Relaxed structures from a DFT study of interstitial Na at the C core of the basal 30° Shockley partial in SiC (P63mc)

They can include metastable forms and reference structures, such as a clean host or a free molecule. Learned potentials proposed many of the starting structures, and made any amorphous part.

The defect in the dipole's cell (C448NaSi448, charge +1), relaxed in r2SCAN:
897
Lattice="19.1785 -20.1684 -0.681 18.2296 20.1684 0.7312 0 0 12.3107" pbc="T T T"
Si 20.822 -2.199 0.133
C 15.435 -0.338 0.062
C 17.267 -17.957 0.193
Si 20.824 -17.329 0.196
C 20.899 -5.353 0.241
Si 19.109 -4.731 0.227
C 13.77 -2.888 0.25
C 19.056 -2.835 0.158
C 24.432 -2.799 0.184
Si 15.513 -2.229 0.179
Si 26.209 -2.136 0.196
C 15.55 -15.435 0.286
C 20.882 -15.44 0.25
Si 19.108 -14.808 0.26
C 19.139 -12.913 0.291
C 24.5 -12.925 0.316
Si 15.584 -12.292 0.324
Si 20.922 -12.288 0.292
C 15.594 -10.408 0.323
C 20.931 -10.397 0.303
Si 17.37 -9.776 0.301
Si 22.712 -9.76 0.324
C 17.366 -7.884 0.282
C 22.706 -7.86 0.318
Si 15.589 -7.271 0.295
Si 20.919 -7.244 0.283
C 15.574 -5.386 0.265
Si 13.797 -4.779 0.297
Si 24.473 -4.694 0.278
Si 10.26 -2.344 0.321
C 13.805 -12.906 0.363
C 10.256 -10.395 0.425
C 26.286 -10.4 0.387
Si 12.037 -9.784 0.373
C 12.034 -7.903 0.352
Si 10.251 -7.305 0.408
Si 26.284 -7.207 0.393
C 10.248 -5.439 0.405
C 26.28 -5.297 0.359
Si 28.069 -9.762 0.454
C 28.066 -7.852 0.479
Si 8.48 -4.8 0.489
Si 29.895 -4.696 0.544
C 8.489 -2.918 0.527
C 31.673 -5.349 0.598
C 29.939 -2.8 0.604
Si 4.978 -2.228 0.643
Si 8.659 0.234 0.579
C 3.207 -2.848 0.662
Si 31.753 -2.19 0.69
C 5.034 -0.331 0.733
C 31.879 -0.297 0.837
Si 3.297 0.314 0.77
Si 35.417 0.321 0.84
Si 30.142 0.344 0.91
C 3.413 2.204 0.874
Si 7.04 2.787 0.939
C 8.842 2.104 0.992
C 30.201 2.242 1.025
Si 33.736 2.845 0.962
C 7.088 4.684 1.002
Si 5.298 5.341 0.967
Si 7.109 7.866 1.043
Si 28.479 2.971 1.141
Si 10.701 5.305 1.127
Si 32.015 5.373 1.069
C 10.69 7.216 1.129
C 28.49 4.826 1.162
Si 26.709 5.419 1.24
C 26.707 7.296 1.231
Si 12.473 7.859 1.211
Si 28.487 7.9 1.171
C 12.464 9.756 1.22
Si 24.925 10.394 1.225
C 24.926 12.276 1.219
Si 12.472 12.926 1.25
C 24.999 2.252 1.315
Si 12.539 2.797 1.347
C 12.501 4.688 1.262
C 23.182 4.752 1.322
Si 16.08 5.352 1.332
Si 21.405 5.372 1.343
C 16.052 7.246 1.288
C 21.383 7.264 1.31
Si 17.829 7.877 1.307
Si 23.153 7.895 1.284
C 17.817 9.766 1.294
C 23.148 9.774 1.265
Si 14.249 10.393 1.264
Si 19.596 10.398 1.293
C 14.253 12.292 1.283
C 19.602 12.292 1.3
Si 17.826 12.915 1.309
Si 23.155 12.902 1.267
C 17.851 14.805 1.34
C 23.168 14.786 1.295
Si 16.079 15.439 1.34
Si 21.403 15.427 1.334
Si 25.075 0.353 1.437
C 14.351 2.187 1.417
C 19.708 2.215 1.429
Si 17.922 2.837 1.428
Si 23.225 2.865 1.372
C 17.866 4.726 1.361
C 16.13 17.334 1.401
Si 17.918 17.963 1.419
C 23.344 -0.297 1.527
Si 19.81 0.32 1.537
C 17.999 19.859 1.499
C 12.775 -0.388 1.574
C 18.059 -0.322 1.577
Si 14.514 0.294 1.557
C 19.928 -17.959 1.723
Si 18.162 -17.329 1.74
C 16.395 -2.848 1.729
C 21.731 -2.822 1.694
Si 18.154 -2.212 1.685
Si 23.503 -2.181 1.689
C 18.213 -15.44 1.794
Si 16.444 -14.806 1.824
Si 21.786 -14.812 1.798
C 21.816 -12.914 1.829
Si 18.25 -12.291 1.835
C 18.259 -10.403 1.84
Si 20.038 -9.768 1.838
C 14.7 -7.89 1.843
C 20.031 -7.872 1.824
Si 18.249 -7.255 1.815
C 18.227 -5.366 1.778
C 23.582 -5.333 1.819
Si 16.444 -4.744 1.788
Si 21.784 -4.717 1.774
C 27.207 -2.72 1.815
Si 12.858 -2.277 1.765
C 16.47 -12.914 1.854
Si 12.923 -12.278 1.913
Si 23.602 -12.29 1.852
C 12.928 -10.4 1.905
C 23.608 -10.394 1.87
Si 14.705 -9.778 1.865
Si 25.391 -9.754 1.915
C 25.387 -7.845 1.921
Si 12.922 -7.283 1.877
Si 23.597 -7.228 1.861
C 12.912 -5.402 1.856
Si 11.134 -4.805 1.912
Si 27.191 -4.652 1.904
C 11.114 -2.918 1.885
Si 9.364 -9.779 1.973
C 9.362 -7.901 1.96
Si 7.587 -7.285 2.018
Si 28.965 -7.22 2.035
C 7.592 -5.408 2.037
C 28.975 -5.316 2.052
Si 5.827 -4.763 2.099
Si 7.627 -2.288 2.089
Si 29.051 -2.158 2.144
C 7.704 -0.393 2.115
Si 32.58 -4.72 2.161
C 5.853 -2.871 2.153
C 32.631 -2.824 2.228
Si 2.345 -2.21 2.217
Si 34.429 -2.2 2.267
C 2.421 -0.314 2.301
Si 0.664 0.319 2.321
Si 5.954 0.292 2.252
Si 27.636 0.55 2.347
C 34.519 -0.306 2.367
Si 32.76 0.33 2.403
C 6.107 2.176 2.441
Si 4.328 2.827 2.429
C 29.274 -0.293 2.454
C 32.843 2.219 2.496
C 4.389 4.717 2.49
Si 9.775 2.743 2.601
Si 31.091 2.861 2.566
C 9.793 4.653 2.633
C 31.124 4.749 2.614
Si 7.997 5.318 2.563
C 8.006 7.227 2.589
C 27.62 2.369 2.705
Si 29.369 5.417 2.694
C 29.376 7.294 2.702
Si 9.79 7.859 2.656
C 9.786 9.76 2.683
Si 11.569 10.398 2.748
Si 25.852 2.917 2.824
C 25.827 4.791 2.798
Si 13.397 5.334 2.806
Si 24.055 5.396 2.845
C 13.374 7.233 2.766
C 24.042 7.281 2.82
Si 15.155 7.869 2.814
Si 20.494 7.884 2.847
Si 25.817 7.901 2.776
C 15.143 9.76 2.809
C 20.485 9.77 2.83
C 25.814 9.776 2.757
Si 16.926 10.395 2.83
Si 22.261 10.4 2.809
C 11.569 12.303 2.774
C 16.931 12.292 2.843
C 22.266 12.289 2.81
Si 15.152 12.917 2.832
Si 20.494 12.913 2.839
C 11.625 2.133 2.887
C 22.357 2.23 2.93
Si 15.243 2.824 2.95
C 15.189 4.712 2.872
C 20.527 4.736 2.894
Si 18.747 5.362 2.892
C 18.721 7.255 2.852
C 15.177 14.809 2.863
C 20.515 14.801 2.871
Si 18.747 15.435 2.888
C 18.794 17.33 2.947
C 26.055 -0.247 2.99
Si 11.862 0.229 3.011
Si 22.448 0.335 3.046
C 17.036 2.205 2.977
Si 20.579 2.848 2.953
C 15.386 -0.334 3.133
C 20.701 -0.312 3.093
Si 17.146 0.31 3.093
C 19.051 -2.835 3.237
Si 20.817 -2.199 3.212
C 10.178 -0.543 3.238
C 17.268 -17.957 3.27
Si 20.831 -17.333 3.273
C 20.886 -15.443 3.328
Si 19.11 -14.809 3.338
C 15.56 -5.375 3.342
C 20.896 -5.353 3.32
Si 19.106 -4.73 3.306
C 13.732 -2.861 3.327
C 24.449 -2.786 3.261
Si 15.489 -2.225 3.254
Si 26.237 -2.117 3.28
C 15.551 -15.435 3.362
C 13.806 -12.905 3.441
C 19.14 -12.914 3.368
C 24.496 -12.919 3.394
Si 15.584 -12.29 3.401
Si 20.923 -12.289 3.37
Si 26.283 -12.296 3.438
C 15.592 -10.404 3.4
C 20.931 -10.398 3.38
Si 12.036 -9.777 3.45
Si 17.368 -9.773 3.378
Si 22.712 -9.761 3.402
C 12.033 -7.892 3.429
C 17.361 -7.879 3.359
C 22.705 -7.861 3.396
Si 15.582 -7.263 3.372
Si 20.918 -7.244 3.361
C 26.283 -5.297 3.435
Si 13.78 -4.76 3.377
Si 24.48 -4.688 3.355
Si 10.223 -2.361 3.447
C 10.256 -10.39 3.503
C 26.286 -10.396 3.463
Si 28.069 -9.761 3.531
Si 10.254 -7.287 3.483
Si 26.284 -7.207 3.47
C 10.249 -5.407 3.481
C 28.066 -7.852 3.556
Si 8.47 -4.8 3.571
Si 29.893 -4.698 3.627
C 8.465 -2.925 3.614
C 31.672 -5.349 3.676
C 3.223 -2.844 3.739
C 29.935 -2.802 3.694
Si 5.003 -2.228 3.72
Si 8.507 0.222 3.665
Si 31.747 -2.186 3.775
C 5.101 -0.329 3.806
Si 3.332 0.311 3.846
C 31.859 -0.293 3.933
Si 35.42 0.321 3.917
Si 30.101 0.352 4.005
C 3.427 2.201 3.952
Si 7.018 2.812 4.018
Si 33.737 2.845 4.039
Si 5.291 5.35 4.045
C 8.788 2.148 4.059
C 30.204 2.24 4.109
C 7.078 4.703 4.08
Si 32.017 5.373 4.146
Si 28.474 2.927 4.228
C 28.485 4.802 4.244
Si 10.701 5.318 4.199
C 10.689 7.222 4.205
Si 28.487 7.904 4.249
C 12.496 4.692 4.34
Si 26.712 5.414 4.318
C 26.709 7.294 4.308
Si 12.474 7.862 4.288
C 12.464 9.758 4.297
C 23.149 9.776 4.342
Si 14.249 10.394 4.342
Si 24.926 10.397 4.303
C 24.928 12.28 4.298
Si 12.472 12.926 4.327
Si 23.157 12.905 4.345
C 24.998 2.261 4.389
Si 12.55 2.806 4.439
Si 23.225 2.866 4.446
C 17.863 4.725 4.438
C 23.182 4.754 4.399
Si 16.077 5.35 4.409
Si 21.406 5.373 4.42
C 16.051 7.245 4.365
C 21.383 7.265 4.387
Si 17.828 7.877 4.384
Si 23.154 7.896 4.361
C 17.817 9.765 4.371
Si 19.596 10.399 4.37
C 14.253 12.293 4.361
C 19.602 12.292 4.378
Si 17.827 12.915 4.387
C 17.852 14.805 4.418
C 23.174 14.79 4.374
Si 16.08 15.439 4.417
Si 21.409 15.429 4.412
Si 25.114 0.37 4.497
C 14.351 2.191 4.499
C 19.703 2.215 4.507
Si 17.918 2.836 4.506
C 16.132 17.334 4.478
Si 17.92 17.964 4.496
C 23.364 -0.289 4.586
Si 19.799 0.32 4.612
C 18.001 19.859 4.577
C 12.716 -0.348 4.731
C 18.04 -0.322 4.652
Si 14.48 0.299 4.651
C 19.932 -17.961 4.799
Si 18.164 -17.33 4.817
Si 21.785 -4.716 4.85
C 16.379 -2.843 4.805
C 21.735 -2.82 4.768
Si 18.144 -2.211 4.76
Si 23.508 -2.173 4.76
Na 10.427 0.832 4.821
C 18.214 -15.44 4.871
Si 16.444 -14.806 4.902
Si 21.785 -14.811 4.877
C 16.47 -12.913 4.931
C 21.816 -12.914 4.907
Si 18.25 -12.29 4.912
Si 23.601 -12.288 4.931
C 18.259 -10.402 4.916
C 23.608 -10.393 4.948
Si 14.704 -9.775 4.942
Si 20.037 -9.767 4.916
C 14.698 -7.886 4.921
C 20.029 -7.871 4.901
Si 18.246 -7.253 4.892
Si 23.597 -7.228 4.937
C 12.906 -5.394 4.937
C 18.221 -5.364 4.855
C 23.583 -5.333 4.893
Si 16.436 -4.74 4.866
C 27.198 -2.73 4.897
Si 12.836 -2.248 4.867
Si 12.924 -12.276 4.989
C 12.927 -10.397 4.981
Si 25.391 -9.753 4.993
C 9.366 -7.889 5.036
C 25.388 -7.844 4.999
Si 12.92 -7.277 4.956
Si 11.13 -4.795 5.009
Si 27.188 -4.655 4.982
C 11.1 -2.91 5.005
Si 9.366 -9.772 5.05
Si 7.588 -7.281 5.098
Si 28.964 -7.221 5.114
C 7.594 -5.405 5.122
C 28.973 -5.319 5.131
Si 5.832 -4.757 5.181
Si 32.582 -4.722 5.237
C 5.865 -2.863 5.241
Si 7.639 -2.266 5.195
Si 29.022 -2.146 5.223
C 32.636 -2.827 5.304
Si 2.353 -2.21 5.294
Si 34.432 -2.2 5.343
C 7.75 -0.361 5.291
C 2.437 -0.314 5.372
C 34.526 -0.306 5.441
Si 0.672 0.318 5.395
Si 5.987 0.298 5.372
C 29.161 -0.262 5.515
Si 32.772 0.331 5.471
C 6.112 2.186 5.529
Si 4.331 2.828 5.513
C 32.847 2.22 5.573
Si 31.095 2.863 5.64
C 4.388 4.719 5.569
Si 7.975 5.345 5.645
C 9.785 4.726 5.727
C 31.126 4.751 5.69
C 8 7.241 5.667
Si 9.79 7.862 5.737
C 27.59 2.372 5.778
Si 9.749 2.887 5.786
Si 29.371 5.42 5.762
C 13.373 7.235 5.845
C 29.377 7.296 5.776
C 9.786 9.762 5.761
C 25.816 9.779 5.834
Si 11.57 10.399 5.827
Si 25.837 2.929 5.899
C 25.821 4.798 5.877
Si 13.396 5.336 5.89
Si 24.052 5.4 5.922
C 18.721 7.255 5.929
C 24.042 7.284 5.898
Si 15.155 7.87 5.892
Si 20.495 7.884 5.924
Si 25.818 7.903 5.853
C 15.143 9.761 5.887
C 20.486 9.77 5.907
Si 16.926 10.396 5.908
Si 22.262 10.401 5.886
C 11.569 12.304 5.852
C 16.931 12.292 5.921
C 22.267 12.291 5.888
Si 15.153 12.917 5.909
Si 20.495 12.914 5.916
C 15.178 14.808 5.94
C 20.518 14.803 5.947
C 25.948 -0.285 6.045
C 11.656 2.194 6.019
C 22.36 2.23 6.006
Si 15.241 2.824 6.035
Si 20.581 2.847 6.029
C 15.187 4.713 5.952
C 20.528 4.736 5.971
Si 18.748 5.362 5.968
Si 18.749 15.436 5.966
C 18.798 17.331 6.024
Si 22.459 0.335 6.112
Si 27.59 0.554 6.141
C 17.034 2.205 6.057
C 15.371 -0.332 6.224
C 20.708 -0.312 6.162
Si 17.139 0.31 6.173
C 17.268 -17.957 6.347
C 19.052 -2.835 6.308
C 24.433 -2.799 6.339
Si 15.483 -2.224 6.337
Si 20.82 -2.2 6.285
Si 20.831 -17.332 6.352
C 15.551 -15.435 6.44
C 20.885 -15.442 6.406
Si 19.11 -14.809 6.415
C 19.14 -12.914 6.446
Si 20.922 -12.288 6.447
C 17.36 -7.879 6.437
Si 20.918 -7.243 6.438
C 15.558 -5.375 6.42
C 20.897 -5.353 6.395
Si 19.107 -4.73 6.381
Si 24.474 -4.694 6.433
C 13.725 -2.86 6.414
Si 26.209 -2.136 6.351
Si 11.957 0.247 6.392
C 13.805 -12.905 6.517
C 24.496 -12.919 6.473
Si 15.583 -12.289 6.478
Si 26.283 -12.295 6.522
C 15.591 -10.404 6.476
C 20.931 -10.397 6.458
C 26.286 -10.396 6.543
Si 12.036 -9.776 6.527
Si 17.368 -9.773 6.455
Si 22.712 -9.759 6.48
C 12.032 -7.891 6.507
C 22.706 -7.859 6.473
Si 15.581 -7.263 6.45
Si 26.284 -7.207 6.549
C 26.28 -5.297 6.514
Si 13.778 -4.759 6.459
C 10.257 -10.391 6.579
Si 28.069 -9.761 6.61
C 28.066 -7.851 6.635
Si 10.254 -7.284 6.565
C 10.251 -5.402 6.572
Si 10.24 -2.332 6.595
Si 8.475 -4.791 6.657
Si 29.894 -4.696 6.7
C 8.481 -2.91 6.712
C 10.286 -0.497 6.669
C 31.672 -5.348 6.753
C 3.224 -2.843 6.819
C 29.939 -2.8 6.759
Si 5.003 -2.224 6.804
Si 31.752 -2.191 6.845
C 5.095 -0.326 6.894
Si 3.331 0.312 6.926
Si 8.639 0.273 6.925
C 31.879 -0.297 6.992
Si 35.418 0.321 6.993
C 3.425 2.202 7.031
Si 30.141 0.344 7.065
Si 7.02 2.811 7.111
Si 33.737 2.845 7.116
Si 5.29 5.349 7.126
C 8.816 2.154 7.189
C 30.201 2.242 7.18
C 7.078 4.702 7.16
Si 32.016 5.373 7.224
Si 28.479 2.971 7.297
C 28.49 4.827 7.317
Si 10.707 5.334 7.31
C 10.691 7.232 7.291
Si 28.487 7.902 7.326
C 12.503 4.706 7.432
Si 26.71 5.42 7.395
C 16.052 7.248 7.442
C 26.708 7.297 7.386
Si 12.477 7.866 7.369
Si 23.154 7.896 7.439
C 12.466 9.761 7.375
C 17.818 9.766 7.449
C 23.149 9.776 7.42
Si 14.25 10.395 7.42
Si 19.597 10.399 7.448
Si 24.926 10.397 7.381
C 14.253 12.294 7.439
C 24.928 12.28 7.375
Si 12.472 12.927 7.405
Si 23.157 12.907 7.422
C 24.998 2.252 7.47
Si 12.546 2.818 7.546
Si 23.225 2.865 7.526
C 17.866 4.726 7.514
C 23.182 4.753 7.477
Si 16.081 5.353 7.486
Si 21.406 5.373 7.498
C 21.384 7.264 7.465
Si 17.829 7.878 7.461
C 19.602 12.293 7.454
Si 17.827 12.916 7.464
C 17.852 14.805 7.494
C 23.175 14.793 7.453
Si 16.08 15.439 7.494
Si 21.409 15.43 7.491
Si 25.075 0.353 7.591
C 14.353 2.19 7.589
C 19.708 2.215 7.582
Si 17.923 2.837 7.582
C 16.131 17.334 7.556
Si 17.92 17.964 7.572
C 18.056 -0.323 7.72
C 23.344 -0.297 7.679
Si 19.809 0.32 7.684
C 18 19.859 7.65
C 21.731 -2.823 7.846
Si 18.152 -2.212 7.833
Si 23.503 -2.181 7.842
Si 14.514 0.299 7.779
C 19.928 -17.959 7.876
Si 18.162 -17.329 7.894
C 18.213 -15.44 7.949
C 18.226 -5.366 7.931
Si 16.443 -4.744 7.941
Si 21.783 -4.717 7.928
C 16.392 -2.849 7.876
C 12.765 -0.385 7.927
Si 16.444 -14.806 7.978
Si 21.784 -14.811 7.956
C 16.47 -12.913 8.008
C 21.815 -12.913 7.985
Si 18.25 -12.29 7.989
Si 23.601 -12.288 8.009
C 18.259 -10.402 7.993
C 23.608 -10.393 8.026
Si 14.704 -9.777 8.019
Si 20.038 -9.768 7.993
C 14.698 -7.888 7.999
C 20.031 -7.872 7.978
Si 12.919 -7.28 8.035
Si 18.248 -7.255 7.969
Si 23.597 -7.228 8.017
C 12.906 -5.395 8.019
C 23.582 -5.333 7.974
C 27.207 -2.72 7.971
Si 12.856 -2.273 7.98
Si 12.923 -12.278 8.067
C 12.928 -10.4 8.058
Si 9.364 -9.778 8.126
Si 25.391 -9.754 8.073
C 9.362 -7.899 8.11
C 25.387 -7.844 8.077
Si 11.127 -4.793 8.11
Si 27.191 -4.652 8.059
C 11.105 -2.894 8.142
Si 7.587 -7.282 8.175
Si 28.965 -7.219 8.191
C 7.594 -5.405 8.2
C 28.975 -5.315 8.207
Si 5.833 -4.755 8.261
Si 32.58 -4.72 8.316
C 5.865 -2.86 8.324
Si 7.641 -2.261 8.289
Si 29.051 -2.158 8.299
C 32.631 -2.824 8.383
Si 2.346 -2.209 8.369
Si 34.429 -2.2 8.421
C 7.74 -0.36 8.415
C 2.422 -0.313 8.444
C 34.518 -0.306 8.52
Si 0.664 0.319 8.469
Si 5.979 0.296 8.459
Si 27.635 0.55 8.502
C 29.274 -0.293 8.61
Si 32.76 0.33 8.557
C 6.105 2.184 8.612
Si 4.327 2.828 8.592
C 4.386 4.719 8.648
C 32.843 2.219 8.651
Si 31.091 2.861 8.721
Si 7.995 5.322 8.725
C 8.007 7.23 8.745
Si 9.784 2.745 8.808
C 9.793 4.658 8.797
C 31.124 4.749 8.769
Si 29.369 5.417 8.848
Si 9.79 7.863 8.819
C 9.786 9.763 8.84
C 27.619 2.369 8.86
C 13.378 7.241 8.924
C 29.376 7.294 8.857
Si 25.817 7.901 8.931
C 25.815 9.776 8.912
Si 11.569 10.4 8.905
C 11.569 12.304 8.93
Si 25.852 2.917 8.979
C 15.195 4.718 9.029
C 20.528 4.736 9.048
C 25.827 4.791 8.952
Si 13.404 5.345 8.969
Si 18.748 5.362 9.046
Si 24.054 5.396 8.999
C 18.721 7.256 9.007
C 24.042 7.281 8.975
Si 15.158 7.873 8.971
Si 20.494 7.884 9.002
C 15.145 9.763 8.965
C 20.485 9.77 8.985
Si 16.927 10.397 8.986
Si 22.261 10.401 8.963
C 16.931 12.293 8.998
C 22.267 12.29 8.964
Si 15.152 12.918 8.987
Si 20.494 12.914 8.993
C 15.177 14.809 9.018
C 20.515 14.802 9.023
Si 18.747 15.436 9.042
C 26.054 -0.247 9.145
C 11.612 2.132 9.062
C 17.048 2.206 9.133
C 22.358 2.23 9.084
Si 15.254 2.83 9.114
Si 20.581 2.848 9.106
C 18.794 17.33 9.1
C 20.703 -0.312 9.242
Si 17.177 0.311 9.248
Si 22.45 0.335 9.198
C 15.441 -0.34 9.296
C 17.267 -17.957 9.424
Si 20.826 -17.33 9.429
C 19.054 -2.836 9.386
C 24.448 -2.786 9.415
Si 15.513 -2.232 9.412
Si 20.819 -2.199 9.364
Si 26.237 -2.116 9.435
C 15.551 -15.435 9.517
C 20.883 -15.44 9.484
Si 19.108 -14.808 9.493
C 19.139 -12.913 9.523
C 24.497 -12.92 9.55
Si 20.922 -12.288 9.525
C 20.931 -10.397 9.535
Si 17.37 -9.776 9.533
C 17.366 -7.883 9.514
Si 15.588 -7.271 9.528
Si 20.919 -7.244 9.516
C 15.573 -5.385 9.497
C 20.898 -5.354 9.474
Si 13.796 -4.779 9.538
Si 19.108 -4.731 9.458
Si 24.479 -4.688 9.51
C 13.769 -2.889 9.491
Si 11.803 0.247 9.461
C 13.805 -12.905 9.595
Si 15.584 -12.291 9.555
C 15.593 -10.407 9.553
C 26.287 -10.399 9.621
Si 12.037 -9.783 9.604
Si 22.712 -9.761 9.558
C 12.033 -7.901 9.584
C 22.705 -7.861 9.551
Si 10.251 -7.303 9.639
Si 26.284 -7.207 9.626
C 10.246 -5.435 9.647
C 26.282 -5.297 9.59
C 10.255 -10.393 9.657
Si 28.069 -9.761 9.688
C 28.066 -7.851 9.712
Si 8.476 -4.801 9.737
C 31.672 -5.348 9.831
Si 29.893 -4.697 9.782
C 8.476 -2.922 9.8
C 29.935 -2.802 9.849
Si 10.236 -2.335 9.752
C 3.212 -2.846 9.894
Si 4.985 -2.223 9.878
Si 31.747 -2.186 9.93
C 5.053 -0.327 9.961
Si 3.307 0.314 9.996
Si 8.583 0.26 10.016
C 31.859 -0.293 10.088
Si 35.418 0.322 10.069
C 3.416 2.204 10.108
Si 30.101 0.352 10.16
Si 7.026 2.808 10.187
Si 33.736 2.846 10.193
C 7.079 4.698 10.237
Si 5.293 5.348 10.203
C 10.219 -0.516 10.301
C 8.808 2.138 10.256
C 30.204 2.24 10.264
Si 32.016 5.373 10.301
Si 7.108 7.867 10.279
Si 28.474 2.927 10.383
C 28.485 4.802 10.399
Si 10.703 5.307 10.367
C 10.691 7.218 10.364
Si 12.475 7.862 10.446
Si 28.486 7.902 10.403
C 24.998 2.261 10.544
C 12.506 4.691 10.493
Si 26.712 5.413 10.473
C 16.053 7.248 10.521
C 21.383 7.264 10.542
C 26.708 7.293 10.463
Si 17.83 7.878 10.54
Si 23.153 7.895 10.516
C 12.465 9.759 10.453
C 17.818 9.766 10.527
C 23.148 9.775 10.497
Si 14.25 10.394 10.497
Si 19.597 10.399 10.525
Si 24.925 10.395 10.458
C 14.253 12.293 10.517
C 19.602 12.292 10.532
C 24.927 12.278 10.452
Si 12.472 12.927 10.483
Si 17.827 12.916 10.541
Si 23.156 12.905 10.499
C 23.17 14.789 10.528
Si 12.547 2.799 10.588
Si 23.225 2.865 10.601
C 17.868 4.726 10.594
C 23.182 4.753 10.554
Si 16.083 5.353 10.565
Si 21.405 5.373 10.575
C 17.851 14.805 10.572
Si 16.079 15.439 10.572
Si 21.405 15.429 10.567
C 16.13 17.334 10.632
Si 17.918 17.964 10.649
C 23.363 -0.288 10.741
Si 25.114 0.37 10.652
C 14.365 2.189 10.651
C 19.711 2.216 10.662
Si 17.926 2.838 10.662
C 17.999 19.859 10.726
C 18.066 -0.322 10.807
Si 14.557 0.294 10.811
Si 19.814 0.32 10.768
C 21.734 -2.82 10.923
Si 18.159 -2.212 10.915
Si 23.507 -2.173 10.915
C 12.865 -0.38 10.887
C 19.925 -17.959 10.954
Si 18.16 -17.328 10.973
C 18.212 -15.439 11.027
Si 21.783 -14.809 11.033
Si 18.25 -7.257 11.047
C 18.23 -5.368 11.01
C 23.583 -5.333 11.048
Si 16.449 -4.747 11.02
Si 21.785 -4.716 11.005
C 16.403 -2.852 10.959
Si 12.887 -2.28 11.026
Si 16.443 -14.806 11.057
C 16.469 -12.914 11.087
C 21.815 -12.912 11.063
Si 12.924 -12.279 11.144
Si 18.249 -12.291 11.067
Si 23.602 -12.29 11.087
C 12.929 -10.402 11.136
C 18.259 -10.403 11.072
C 23.609 -10.394 11.104
Si 14.708 -9.784 11.097
Si 20.038 -9.768 11.071
Si 25.392 -9.755 11.149
C 14.709 -7.901 11.076
C 20.032 -7.873 11.057
Si 12.932 -7.301 11.111
Si 23.597 -7.228 11.093
C 12.932 -5.434 11.092
Si 27.188 -4.655 11.137
C 27.197 -2.73 11.052
Si 9.363 -9.782 11.205
C 9.36 -7.904 11.19
C 25.388 -7.845 11.154
Si 11.159 -4.856 11.165
C 11.177 -3.023 11.165
Si 7.586 -7.287 11.253
Si 28.964 -7.221 11.269
C 7.587 -5.411 11.276
C 28.973 -5.319 11.286
Si 5.824 -4.762 11.336
Si 32.582 -4.722 11.393
C 5.839 -2.872 11.396
Si 7.598 -2.259 11.351
Si 2.34 -2.21 11.447
Si 29.022 -2.146 11.378
C 32.636 -2.827 11.459
Si 34.432 -2.2 11.499
C 7.604 -0.363 11.453
C 2.415 -0.314 11.524
Si 0.659 0.319 11.548
Si 5.914 0.301 11.525
C 34.527 -0.306 11.596
Si 32.773 0.331 11.626
C 29.161 -0.262 11.671
C 6.093 2.187 11.685
C 32.847 2.221 11.728
Si 4.322 2.834 11.668
C 4.384 4.722 11.724
Si 31.095 2.863 11.795
C 31.126 4.751 11.846
Si 8.001 5.314 11.798
C 8.008 7.224 11.822
C 27.591 2.372 11.933
Si 9.8 2.739 11.85
C 9.797 4.652 11.868
Si 29.371 5.419 11.918
C 29.376 7.295 11.931
Si 9.792 7.856 11.892
C 9.786 9.759 11.917
C 25.821 4.797 12.032
Si 13.399 5.333 12.041
C 13.375 7.233 12
Si 15.156 7.869 12.048
Si 25.816 7.9 12.008
C 15.144 9.761 12.042
C 25.814 9.774 11.989
Si 11.569 10.398 11.982
Si 22.261 10.4 12.041
C 11.569 12.303 12.008
C 22.266 12.289 12.042
C 10.25 -0.528 12.058
C 11.645 2.149 12.113
Si 25.837 2.928 12.054
C 15.193 4.714 12.106
C 20.529 4.736 12.127
Si 18.749 5.362 12.125
Si 24.051 5.399 12.077
C 18.721 7.255 12.085
C 24.04 7.283 12.053
Si 20.494 7.884 12.08
C 20.485 9.77 12.063
Si 16.926 10.396 12.063
C 16.931 12.291 12.076
Si 15.153 12.917 12.065
Si 20.493 12.913 12.071
C 15.178 14.808 12.096
C 20.514 14.8 12.101
Si 18.745 15.435 12.12
C 25.947 -0.284 12.201
C 17.044 2.206 12.211
C 22.362 2.23 12.163
Si 15.248 2.826 12.184
Si 20.583 2.848 12.186
C 18.79 17.33 12.178
C 20.712 -0.311 12.323
Si 11.887 0.256 12.314
Si 17.172 0.31 12.33
Si 22.462 0.336 12.27
Si 27.59 0.554 12.296
